Relaxed point defects in Fe9Sn7 (R-3m)

Each is one defect in a periodic cell, named by the atoms that it adds and removes. Nearby atoms may have rearranged, and its site needn't be the most stable one. Unless it was free, the lattice is the bulk crystal's, which may come from another functional.

One interstitial H atom (Fe9HSn7, net moment 22.5 μB), relaxed in r2SCAN with the lattice free:
17
Lattice="2.6731 1.5433 11.2335 0 -3.0866 11.2335 0 0 -33.7006" pbc="T T T"
Sn 2.67 1.534 -18.096
Fe 1.314 -0.769 -17.921
Fe 1.314 0.752 -15.747
Sn 2.67 1.534 -13.487
Fe 1.334 0.763 -11.218
Sn 2.67 1.534 -8.989
Fe 1.353 0.774 -6.688
H 2.67 1.534 -5.601
Fe 2.67 0.013 -4.514
Sn 2.67 1.534 -2.213
Fe 2.67 -0.009 0.016
Sn 2.67 1.534 2.285
Fe 2.67 -0.031 4.546
Fe 1.353 -0.792 6.72
Sn 2.67 1.534 6.894
Fe 1.334 -0.781 11.249
Sn 2.67 1.534 11.249
